Relaxed surfaces of CaNiN (P42/mmc)

Miller indices refer to the conventional cell with roughly a = 3.6 Å, c = 7.0 Å. A slab's termination, or an adsorbate's site, needn't be the most stable one. Unless it was free, the lattice is the bulk crystal's, which may come from another functional.

A (001) slab with Ca beyond the crystal's formula (Ca5N4Ni4), relaxed in r2SCAN:
13
Lattice="3.5246 0 0 0 3.5246 0 0 0 29.1124" pbc="T T F"
Ca 0 0 7.668
Ni 1.762 1.762 9.207
N 0 1.762 9.265
Ca 0 0 11.057
N 1.762 0 12.794
Ni 1.762 1.762 12.788
Ca 0 0 14.556
N 0 1.762 16.318
Ni 1.762 1.762 16.325
Ca 0 0 18.055
N 1.762 0 19.847
Ni 1.762 1.762 19.906
Ca 0 0 21.444

A (001) slab with NNi beyond the crystal's formula (Ca3N4Ni4), relaxed in r2SCAN:
11
Lattice="3.5246 0 0 0 3.5246 0 0 0 25.5893" pbc="T T F"
N 0 1.762 7.567
Ni 1.762 1.762 7.56
Ca 0 0 9.206
N 1.762 0 11.036
Ni 1.762 1.762 11.044
Ca 0 0 12.795
Ni 1.762 1.762 14.546
N 0 1.762 14.554
Ca 0 0 16.383
N 1.762 0 18.022
Ni 1.762 1.762 18.029
